Relaxed point defects in Tm2C3N6 (R-3c)

Each is one defect in a periodic cell, named by the atoms that it adds and removes. Nearby atoms may have rearranged, and its site needn't be the most stable one. Unless it was free, the lattice is the bulk crystal's, which may come from another functional.

N in place of one C atom (C17N37Tm12, charge +1), loosely relaxed in r2SCAN+rVV10:
66
Lattice="-3.1339 -1.8094 -9.8445 -9.4018 -5.4281 0 -9.4018 5.4281 0" pbc="T T T"
Tm -12.545 -3.668 -9.757
Tm -12.467 -0.094 -9.823
Tm -9.401 1.795 -9.79
Tm -6.34 -3.633 -9.721
N -8.208 -4.001 -8.565
N -18.192 -1.8 -8.576
N -14.352 0.402 -8.58
N -8.112 0.36 -8.556
N -11.235 -5.092 -8.528
N -14.429 -4.058 -8.54
N -11.907 -1.849 -8.51
N -5.722 -1.799 -8.541
N -11.258 1.379 -8.53
C -11.253 -5.456 -7.362
C -14.744 -3.826 -7.379
C -8.492 -3.766 -7.398
C -17.85 -1.598 -7.419
C -5.385 -1.622 -7.381
C -14.384 0.023 -7.408
C -8.138 0.008 -7.383
C -11.588 1.602 -7.372
C -11.589 -1.645 -7.342
N -17.53 -1.352 -6.261
N -11.232 -5.822 -6.187
N -15.075 -3.632 -6.216
N -8.793 -3.571 -6.229
N -11.294 -1.405 -6.182
N -5.068 -1.409 -6.217
N -14.372 -0.352 -6.246
N -8.124 -0.348 -6.21
N -11.943 1.786 -6.214
Tm -3.207 -1.81 -5.069
Tm -15.672 -1.793 -5.016
Tm -9.401 -1.756 -4.956
Tm -9.35 -5.345 -4.935
Tm -12.542 0.014 -4.837
Tm -6.286 0.034 -4.844
N -4.352 -0.385 -3.652
N -10 -3.596 -3.641
N -13.856 -1.391 -3.626
N -7.556 -1.393 -3.602
N -16.972 -0.423 -3.633
N -10.669 -0.385 -3.584
N -13.064 1.885 -3.611
N -6.879 1.866 -3.633
N -10.649 3.989 -3.575
C -10.333 -3.432 -2.473
C -13.831 -1.811 -2.475
C -16.637 -0.21 -2.473
C -4.001 -0.213 -2.491
C -7.237 2.026 -2.474
N -10.635 3.607 -2.465
C -7.547 -1.798 -2.447
C -10.352 -0.194 -2.417
C -13.433 2.023 -2.45
N -10.655 3.226 -1.355
N -10.649 -3.237 -1.306
N -13.85 -2.23 -1.324
N -7.579 -2.205 -1.291
N -3.617 -0.076 -1.335
N -16.284 -0.041 -1.314
N -13.771 2.196 -1.285
N -7.578 2.227 -1.313
N -10.016 -0.033 -1.249
Tm -12.54 -3.625 -0.087
Tm -15.691 1.775 -0.095

Tm in place of one N atom (C18N35Tm13, charge +2), loosely relaxed in r2SCAN+rVV10:
66
Lattice="-3.1339 -1.8094 -9.8445 -9.4018 -5.4281 0 -9.4018 5.4281 0" pbc="T T T"
Tm -12.554 -3.677 -9.751
Tm -6.253 -3.597 -9.728
Tm -9.505 1.808 -9.736
N -14.745 -3.637 -8.774
N -17.746 -1.779 -8.73
N -14.611 -0.041 -8.675
N -8.195 0.287 -8.671
N -11.287 -5.136 -8.562
N -8.183 -3.981 -8.586
N -5.598 -1.715 -8.63
N -11.979 -1.848 -8.503
N -11.336 1.386 -8.483
C -14.939 -3.619 -7.54
C -17.598 -1.59 -7.499
C -5.255 -1.541 -7.459
C -8.172 -0.083 -7.498
C -11.247 -5.517 -7.392
C -8.502 -3.813 -7.412
C -14.476 -0.244 -7.45
C -11.664 -1.668 -7.326
C -11.647 1.558 -7.3
N -15.142 -3.619 -6.343
N -17.46 -1.385 -6.311
N -4.934 -1.343 -6.299
N -14.316 -0.445 -6.26
N -8.108 -0.448 -6.33
N -11.171 -5.9 -6.236
N -8.837 -3.683 -6.243
N -11.371 -1.454 -6.155
N -11.972 1.706 -6.133
Tm -9.403 -1.837 -5.049
Tm -12.516 3.61 -4.99
Tm -15.605 -1.825 -4.908
Tm -6.285 -0.021 -4.936
Tm -18.771 -0.017 -4.845
Tm -12.566 -0.067 -4.69
N -7.537 -1.448 -3.678
N -4.422 -0.409 -3.679
N -9.975 -3.602 -3.628
N -16.886 -0.42 -3.608
N -10.516 -0.334 -3.625
N -6.882 1.776 -3.643
N -13.216 1.882 -3.594
N -10.683 3.999 -3.582
N -13.961 -1.451 -3.363
C -10.361 -3.411 -2.483
C -7.554 -1.786 -2.505
C -4.138 -0.244 -2.503
C -7.192 1.954 -2.473
C -16.619 -0.198 -2.434
C -10.464 -0.176 -2.423
C -13.419 1.879 -2.399
C -10.663 3.609 -2.421
C -13.442 -1.145 -2.276
N -10.734 -3.174 -1.333
N -7.605 -2.132 -1.322
N -3.831 -0.105 -1.319
N -16.314 -0.008 -1.26
N -7.499 2.166 -1.298
N -10.687 3.21 -1.256
N -10.372 -0.037 -1.183
N -13.618 1.911 -1.168
Tm -12.614 -0.099 -0.313
Tm -3.221 1.741 -0.175
Tm -6.321 -3.552 -0.091
Tm -9.377 1.781 -0.034

Tm in place of one N atom (C18N35Tm13, charge +4), loosely relaxed in r2SCAN+rVV10:
66
Lattice="-3.1339 -1.8094 -9.8445 -9.4018 -5.4281 0 -9.4018 5.4281 0" pbc="T T T"
Tm -12.54 -3.713 -9.778
Tm -6.25 -3.591 -9.736
Tm -9.615 1.841 -9.656
N -14.728 -3.631 -8.767
N -17.737 -1.797 -8.709
N -8.122 0.418 -8.724
N -11.255 -5.147 -8.586
N -8.153 -4.032 -8.603
N -11.961 -1.835 -8.612
N -5.553 -1.748 -8.615
N -14.616 -0.095 -8.645
N -11.473 1.436 -8.563
C -8.123 -0.007 -7.559
C -14.93 -3.619 -7.529
C -17.619 -1.611 -7.476
C -11.616 -1.624 -7.453
C -11.238 -5.516 -7.409
C -8.483 -3.834 -7.434
C -5.232 -1.555 -7.436
C -14.488 -0.277 -7.415
C -11.745 1.621 -7.378
N -8.081 -0.422 -6.41
N -8.823 -3.681 -6.27
N -15.146 -3.6 -6.338
N -17.493 -1.405 -6.288
N -11.303 -1.37 -6.293
N -4.938 -1.339 -6.278
N -11.184 -5.887 -6.247
N -14.357 -0.477 -6.225
N -12.034 1.775 -6.204
Tm -9.392 -1.822 -5.105
Tm -3.113 -1.782 -4.95
Tm -15.716 -1.822 -4.923
Tm -12.5 0.005 -4.918
Tm -6.291 -0.023 -4.934
Tm -9.412 -5.405 -4.83
N -9.998 -3.559 -3.653
N -7.607 -1.381 -3.683
N -4.471 -0.464 -3.626
N -16.883 -0.411 -3.599
N -10.657 -0.421 -3.612
N -13.112 1.789 -3.568
N -6.773 1.812 -3.628
N -10.699 4.045 -3.561
N -13.798 -1.395 -3.17
C -10.371 -3.4 -2.501
C -7.588 -1.751 -2.52
C -4.168 -0.274 -2.461
C -7.107 1.978 -2.463
C -16.616 -0.203 -2.421
C -10.572 -0.224 -2.423
C -13.337 1.803 -2.38
C -10.676 3.631 -2.41
C -13.617 -1.488 -2.01
N -10.732 -3.192 -1.34
N -7.605 -2.124 -1.345
N -3.84 -0.112 -1.283
N -7.421 2.182 -1.291
N -10.7 3.204 -1.254
N -16.3 -0.03 -1.246
N -10.504 -0.047 -1.185
N -13.547 1.803 -1.147
Tm -9.346 1.752 -0.161
Tm -6.312 -3.537 -0.141
Tm -3.131 1.672 -0.124
Tm -12.524 0.051 -0.002

Tm in place of one N atom (C18N35Tm13, charge +3, atomic moments summing to 0.6 μB), loosely relaxed in r2SCAN+rVV10:
66
Lattice="-3.1339 -1.8094 -9.8445 -9.4018 -5.4281 0 -9.4018 5.4281 0" pbc="T T T"
Tm -12.548 -3.702 -9.767
Tm -15.653 1.802 -9.724
Tm -9.561 1.818 -9.686
N -14.74 -3.639 -8.77
N -17.741 -1.795 -8.717
N -14.635 -0.122 -8.7
N -8.177 0.329 -8.67
N -11.283 -5.148 -8.568
N -8.175 -4.016 -8.58
N -11.948 -1.85 -8.573
N -5.583 -1.759 -8.599
N -11.415 1.418 -8.541
C -14.941 -3.623 -7.535
C -17.6 -1.599 -7.487
C -14.493 -0.304 -7.474
C -8.157 -0.061 -7.5
C -11.247 -5.513 -7.392
C -8.498 -3.824 -7.411
C -11.613 -1.641 -7.41
C -5.248 -1.559 -7.428
C -11.709 1.616 -7.362
N -15.151 -3.617 -6.341
N -17.464 -1.384 -6.301
N -4.938 -1.334 -6.273
N -14.332 -0.491 -6.282
N -8.093 -0.445 -6.34
N -11.175 -5.882 -6.231
N -8.835 -3.673 -6.244
N -11.306 -1.391 -6.248
N -12.02 1.781 -6.194
Tm -9.393 -1.828 -5.057
Tm -3.117 -1.778 -4.953
Tm -15.649 -1.825 -4.913
Tm -12.53 0.002 -4.882
Tm -6.293 -0.021 -4.916
Tm -18.78 0.001 -4.826
N -7.575 -1.418 -3.658
N -9.999 -3.584 -3.624
N -16.871 -0.413 -3.594
N -10.611 -0.37 -3.63
N -4.447 -0.434 -3.628
N -13.144 1.84 -3.58
N -6.819 1.81 -3.631
N -10.679 4.023 -3.568
N -13.862 -1.358 -3.331
C -10.39 -3.408 -2.48
C -7.576 -1.783 -2.493
C -4.154 -0.263 -2.456
C -7.144 1.975 -2.464
C -16.595 -0.207 -2.418
C -10.51 -0.207 -2.434
C -13.383 1.864 -2.394
C -10.668 3.619 -2.412
C -13.452 -1.152 -2.213
N -10.768 -3.183 -1.327
N -7.614 -2.152 -1.318
N -3.839 -0.12 -1.274
N -7.461 2.173 -1.291
N -10.701 3.204 -1.253
N -10.413 -0.062 -1.197
N -16.275 -0.035 -1.245
N -13.604 1.885 -1.165
Tm -12.598 -0.058 -0.214
Tm -6.32 -3.559 -0.106
Tm -3.179 1.674 -0.103
Tm -9.38 1.753 -0.108

Tm in place of one N atom (C18N35Tm13, charge -3, atomic moments summing to 0.7 μB), loosely relaxed in r2SCAN+rVV10:
66
Lattice="-3.1339 -1.8094 -9.8445 -9.4018 -5.4281 0 -9.4018 5.4281 0" pbc="T T T"
Tm -12.491 -3.626 -9.824
N -14.567 -3.853 -8.704
N -5.716 -1.749 -8.71
N -11.175 -5.072 -8.611
N -8.157 0.333 -8.581
N -8.14 -3.982 -8.531
N -18.112 -1.843 -8.539
N -14.423 0.362 -8.456
N -11.245 1.339 -8.526
N -11.982 -1.87 -8.412
C -5.339 -1.547 -7.566
C -14.84 -3.686 -7.514
C -11.182 -5.434 -7.442
C -8.48 -3.737 -7.365
C -17.777 -1.644 -7.37
C -8.233 0.016 -7.394
C -11.58 1.561 -7.362
C -14.461 0.013 -7.276
C -11.682 -1.643 -7.229
N -4.981 -1.311 -6.409
N -11.157 -5.803 -6.274
N -15.128 -3.557 -6.324
N -8.832 -3.533 -6.211
N -17.46 -1.41 -6.205
N -8.271 -0.297 -6.207
N -11.94 1.762 -6.206
N -11.413 -1.387 -6.068
N -14.476 -0.34 -6.099
Tm -3.171 -1.778 -5.042
Tm -6.273 -0.008 -5.002
Tm -9.369 -5.39 -4.911
Tm -15.572 -1.845 -4.776
Tm -9.559 -1.587 -4.648
Tm -12.779 0.211 -4.511
N -4.311 -0.053 -3.844
N -7.295 -1.578 -3.736
N -6.978 1.723 -3.663
N -13.418 2.265 -3.664
N -9.981 -3.62 -3.596
N -16.956 -0.417 -3.591
N -10.666 4.012 -3.638
N -11.033 -0.417 -3.354
N -13.925 -1.455 -3.034
C -7.357 -1.877 -2.55
C -4.066 -0.07 -2.644
C -13.323 1.57 -2.567
C -10.002 -0.52 -2.52
C -7.288 1.892 -2.488
C -10.646 3.606 -2.478
C -10.305 -3.511 -2.417
C -16.666 -0.196 -2.42
C -13.877 -2.112 -1.832
Tm -12.432 -0.227 -1.529
N -7.445 -2.195 -1.362
N -3.79 -0.111 -1.446
N -13.598 1.873 -1.252
N -7.602 2.102 -1.322
N -10.651 3.209 -1.315
N -10.617 -3.36 -1.244
N -10.102 -0.075 -1.209
N -16.374 -0.014 -1.247
Tm -12.74 -3.532 -0.337
Tm -15.531 1.797 -0.117
Tm -9.435 1.678 -0.016
Tm -12.566 3.573 -0.037
Tm -6.263 3.562 -0.041

Tm in place of one N atom (C18N35Tm13, charge -5, atomic moments summing to 0.7 μB), loosely relaxed in r2SCAN+rVV10:
66
Lattice="-3.1339 -1.8094 -9.8445 -9.4018 -5.4281 0 -9.4018 5.4281 0" pbc="T T T"
Tm -12.584 -0.115 -9.83
N -14.471 -3.895 -8.677
N -5.718 -1.818 -8.677
N -11.188 -5.015 -8.636
N -8.161 0.307 -8.555
N -8.13 -3.998 -8.529
N -18.167 -1.852 -8.542
N -11.914 -1.866 -8.45
N -14.428 0.396 -8.458
N -11.204 1.369 -8.53
C -11.227 -5.377 -7.469
C -14.761 -3.7 -7.496
C -5.365 -1.588 -7.536
C -8.47 -3.756 -7.363
C -17.847 -1.661 -7.365
C -8.245 0.005 -7.367
C -11.552 1.604 -7.375
C -11.631 -1.642 -7.263
C -14.468 0.055 -7.274
N -5.031 -1.321 -6.376
N -11.233 -5.747 -6.296
N -15.067 -3.538 -6.311
N -8.821 -3.554 -6.21
N -17.54 -1.435 -6.199
N -8.291 -0.293 -6.173
N -11.924 1.817 -6.221
N -11.378 -1.386 -6.095
N -14.484 -0.29 -6.099
Tm -3.206 -1.76 -5.044
Tm -6.287 0.055 -5.016
Tm -9.414 -5.403 -4.928
Tm -15.496 -1.785 -4.675
Tm -9.591 -1.61 -4.567
Tm -12.714 0.204 -4.554
N -4.347 -0.047 -3.82
N -7.296 -1.555 -3.743
N -7.033 1.739 -3.672
N -13.431 2.255 -3.686
N -10.703 4.007 -3.656
N -10.04 -3.673 -3.596
N -17.015 -0.363 -3.6
N -11.05 -0.446 -3.363
N -14.102 -1.551 -3.023
C -7.312 -1.862 -2.559
C -4.096 -0.055 -2.62
C -13.33 1.545 -2.595
C -7.313 1.913 -2.492
C -10.665 3.64 -2.482
C -10.283 -3.632 -2.388
C -10.038 -0.631 -2.431
C -16.658 -0.18 -2.441
C -13.709 -2.176 -1.816
Tm -12.421 -0.252 -1.536
N -7.348 -2.174 -1.368
N -3.818 -0.113 -1.424
N -16.361 0.001 -1.266
N -13.602 1.872 -1.279
N -7.602 2.13 -1.32
N -10.646 3.283 -1.309
N -10.502 -3.584 -1.186
N -10.121 0.075 -1.21
Tm -12.7 -3.487 -0.327
Tm -9.369 -1.777 -0.166
Tm -15.592 -1.876 -0.114
Tm -15.522 1.772 -0.11
Tm -12.575 3.555 -0.062

C in place of one N atom (C19N35Tm12, charge -1), loosely relaxed in r2SCAN+rVV10:
66
Lattice="-3.1339 -1.8094 -9.8445 -9.4018 -5.4281 0 -9.4018 5.4281 0" pbc="T T T"
Tm -18.748 -3.627 -9.824
Tm -12.542 -3.624 -9.77
Tm -6.276 -3.621 -9.78
N -11.929 -1.785 -8.551
N -14.384 0.365 -8.597
N -11.28 1.389 -8.551
N -11.225 -5.021 -8.535
N -14.384 -4.048 -8.519
N -8.148 -4.021 -8.542
N -18.222 -1.785 -8.54
N -5.705 -1.827 -8.518
N -8.128 0.346 -8.513
C -11.263 -5.407 -7.374
C -14.723 -3.829 -7.364
C -8.466 -3.81 -7.378
C -17.878 -1.603 -7.379
C -11.583 -1.612 -7.388
C -5.357 -1.634 -7.364
C -14.41 -0.001 -7.428
C -8.143 -0.022 -7.351
C -11.602 1.615 -7.392
N -14.396 -0.366 -6.263
N -11.259 -5.791 -6.211
N -15.081 -3.647 -6.207
N -8.806 -3.635 -6.214
N -17.554 -1.384 -6.218
N -11.258 -1.406 -6.227
N -5.027 -1.4 -6.204
N -8.119 -0.394 -6.18
N -11.942 1.805 -6.229
Tm -15.648 -1.797 -4.966
Tm -9.404 -1.806 -4.968
Tm -12.54 3.611 -5.011
Tm -18.806 -0.007 -4.855
Tm -12.561 -0.017 -4.857
Tm -6.268 0.001 -4.858
N -13.832 -1.398 -3.731
N -6.9 1.822 -3.65
N -9.979 -3.6 -3.613
N -7.551 -1.43 -3.61
N -16.951 -0.423 -3.605
N -10.649 -0.394 -3.622
N -4.388 -0.404 -3.63
N -13.125 1.848 -3.628
N -10.693 3.997 -3.632
C -13.78 -1.758 -2.522
C -10.331 -0.198 -2.456
C -4.057 -0.198 -2.468
C -13.477 2.01 -2.466
C -7.218 2 -2.482
C -10.673 3.613 -2.47
C -10.292 -3.459 -2.435
C -7.529 -1.797 -2.441
C -16.657 -0.193 -2.437
N -10.58 -3.288 -1.259
N -7.545 -2.162 -1.273
C -13.761 -2.116 -1.302
N -16.357 0.003 -1.268
N -9.983 -0.03 -1.294
N -3.705 -0.041 -1.307
N -13.806 2.216 -1.305
N -7.537 2.208 -1.319
N -10.696 3.23 -1.308
Tm -12.553 -3.594 -0.082
Tm -15.666 1.794 -0.065
Tm -9.387 1.81 -0.067

One interstitial Tm atom (C42N84Tm29, charge +3), loosely relaxed in r2SCAN+rVV10:
155
Lattice="-3.1339 -9.0469 9.8445 -9.4018 -1.8094 -9.8445 6.2679 -7.2375 -9.8445" pbc="T T T"
N -1.842 -7.628 -16.063
N -5.006 -8.638 -16.048
Tm -3.118 -9.054 -14.847
N -4.429 -14.081 -13.472
N -1.307 -8.632 -13.459
N 1.87 -7.649 -13.456
N -3.698 -10.835 -13.437
N -4.411 -7.658 -13.414
N -6.826 -5.415 -13.409
C -4.41 -14.476 -12.312
C -4.044 -10.662 -12.277
C -1.285 -8.989 -12.291
C 2.209 -7.44 -12.298
C -4.305 -7.444 -12.229
C -7.067 -5.43 -12.224
N -4.435 -14.87 -11.152
N -4.377 -10.44 -11.114
N -1.308 -9.345 -11.115
N 2.573 -7.271 -11.139
N -7.306 -9.005 -10.996
N -4.217 -7.248 -10.998
N -7.283 -5.451 -10.993
Tm -6.268 -10.907 -9.942
Tm 0.004 -10.845 -9.917
Tm -3.095 -5.405 -9.94
Tm -6.266 -14.47 -9.771
Tm -3.094 -9.067 -9.75
Tm 3.131 -9.058 -9.768
Tm -6.261 -7.24 -9.844
Tm -6.267 -3.561 -9.748
N -5.256 -9.022 -8.698
N -8.32 -7.223 -8.694
N -5.234 -5.464 -8.696
N -1.881 -14.903 -8.556
N -5.616 -12.586 -8.576
N 0.559 -12.632 -8.552
N -8.097 -10.474 -8.573
N -2.552 -7.198 -8.573
N -8.161 -4.031 -8.58
N -1.967 -3.99 -8.581
N -4.968 -15.886 -8.539
N -1.902 -10.496 -8.55
N 1.255 -9.459 -8.542
N 3.726 -7.224 -8.527
N 1.278 -5.042 -8.528
C -5.471 -9.044 -7.466
C -8.232 -7.028 -7.463
C -5.109 -5.64 -7.464
C -4.995 -16.28 -7.379
C -2.207 -14.676 -7.395
C 0.923 -12.463 -7.393
C -5.293 -12.428 -7.4
C -8.123 -10.872 -7.41
C -1.884 -10.876 -7.381
C 0.926 -9.241 -7.383
C -2.193 -7.021 -7.411
C 4.071 -7.047 -7.37
C 1.26 -5.429 -7.37
C -8.493 -3.811 -7.417
C -2.266 -3.794 -7.404
N -5.71 -9.06 -6.282
N -8.126 -6.816 -6.277
N -4.978 -5.839 -6.279
N -8.838 -3.639 -6.256
N -2.556 -14.491 -6.236
N 1.261 -12.255 -6.235
N -4.993 -12.23 -6.233
N -8.1 -11.257 -6.249
N -1.832 -11.249 -6.222
N 0.572 -9.061 -6.223
N -1.87 -6.809 -6.25
N 1.287 -5.819 -6.203
N -2.588 -3.637 -6.237
Tm -3.115 -12.665 -4.987
Tm 3.12 -12.673 -4.987
Tm -9.405 -12.644 -5.008
Tm -0.02 -7.254 -5.003
Tm -3.142 -1.79 -4.988
Tm -3.121 -16.274 -4.863
Tm 0.007 -10.867 -4.86
Tm -6.264 -7.244 -4.909
Tm 3.139 -5.426 -4.94
Tm -6.262 -10.874 -4.844
Tm -9.429 -5.417 -4.846
Tm -3.122 -5.418 -4.846
N -3.706 -14.451 -3.623
N -7.569 -12.265 -3.599
N -1.289 -12.273 -3.614
N -4.397 -11.274 -3.628
N 1.876 -11.274 -3.625
N -6.846 -9.034 -3.64
N -0.55 -9.026 -3.611
N -4.425 -6.841 -3.642
N 1.838 -6.82 -3.568
N -1.266 -5.852 -3.597
N -7.534 -5.838 -3.645
N -3.707 -3.6 -3.625
N -1.3 -1.418 -3.628
C -4.055 -14.31 -2.464
C 2.206 -14.273 -2.453
C -1.279 -12.671 -2.455
C -4.063 -11.057 -2.469
C 2.173 -11.044 -2.465
C -7.198 -8.862 -2.474
C -4.397 -7.233 -2.476
C -7.209 -5.618 -2.478
C -4.061 -3.422 -2.465
C -1.251 -1.79 -2.468
C -7.548 -12.649 -2.438
C -10.376 -11.091 -2.45
C -0.871 -8.87 -2.443
C 1.97 -7.02 -2.383
C -0.943 -5.641 -2.436
N -4.392 -14.136 -1.295
N 1.879 -14.045 -1.293
N -1.316 -13.069 -1.296
N -7.575 -13.046 -1.274
N -10.055 -10.933 -1.274
N -3.707 -10.88 -1.31
N 2.492 -10.84 -1.296
N -7.526 -8.653 -1.317
N -1.169 -8.673 -1.266
N -4.415 -7.622 -1.319
N -0.583 -5.465 -1.273
N -6.863 -5.439 -1.321
N -4.391 -3.205 -1.305
N -1.236 -2.168 -1.299
Tm 0.002 -14.473 -0.084
Tm -3.13 -9.055 -0.077
Tm -9.406 -9.047 -0.076
Tm -0.053 -3.591 -0.095
Tm -3.138 -12.654 0.073
Tm -0.047 -7.268 0.092
Tm -6.268 -7.238 0.082
N 1.255 -13.057 1.313
N -8.763 -10.87 1.292
N -2.563 -10.832 1.307
N -4.954 -8.644 1.294
N -1.879 -7.576 1.293
N -1.826 -3.32 1.267
C -1.85 -3.677 2.443
C 0.929 -12.849 2.471
C -8.443 -10.666 2.461
C -2.208 -10.657 2.467
C -4.989 -9.042 2.453
C -2.215 -7.402 2.462
N 0.579 -12.679 3.638
N -8.145 -10.436 3.621
N -1.874 -10.442 3.626
N -4.978 -9.439 3.612
N -2.562 -7.261 3.622
N -1.828 -4.034 3.611
Tm -3.154 -9.047 4.982
N -1.273 -9.48 6.227
N -3.712 -7.223 6.233
